Relaxed structures from a DFT study of a free-standing 0.85 nm diameter [110] nanowire of CoAl (Pm-3m); 20 atoms per repeat

They can include metastable forms, forms that only their symmetry keeps from distorting, and reference structures, such as a clean host or a free molecule. Many lattices were held, and may come from another functional.

A wire (10 Al and 10 Co atoms), relaxed in PBEsol:
20
Lattice="3.9926 0 0 0 18.3 0 0 -9.15 15.8483" pbc="T F F"
Co 0 3.808 4.562
Co 1.996 5.342 4.562
Al 1.996 3.441 5.801
Al 0 5.709 5.801
Al 0 1.652 5.874
Al 1.996 7.498 5.874
Co 0 3.619 7.214
Co 1.996 5.531 7.214
Co 1.996 1.644 7.275
Co 0 7.506 7.275
Al 1.996 3.612 8.611
Al 0 5.538 8.611
Al 0 1.495 8.653
Al 1.996 7.655 8.653
Co 1.996 1.708 9.906
Co 0 7.443 9.906
Co 0 3.549 10.041
Co 1.996 5.601 10.042
Al 1.996 3.568 11.303
Al 0 5.582 11.303

A wire (10 Al and 10 Co atoms, net moment 0.6 μB), relaxed in PBEsol:
20
Lattice="3.9926 0 0 0 18.3 0 0 -9.15 15.8483" pbc="T F F"
Co 0 3.825 4.484
Co 1.996 5.325 4.484
Al 1.996 3.459 5.815
Al 0 5.691 5.815
Al 0 1.636 5.904
Al 1.996 7.514 5.904
Co 0 3.611 7.223
Co 1.996 5.539 7.223
Co 1.996 1.648 7.301
Co 0 7.502 7.301
Al 0 1.465 8.649
Al 1.996 3.622 8.612
Al 0 5.528 8.612
Al 1.996 7.685 8.649
Co 1.996 1.695 9.896
Co 0 7.455 9.896
Co 0 3.539 10.05
Co 1.996 5.611 10.05
Al 1.996 3.573 11.308
Al 0 5.577 11.308
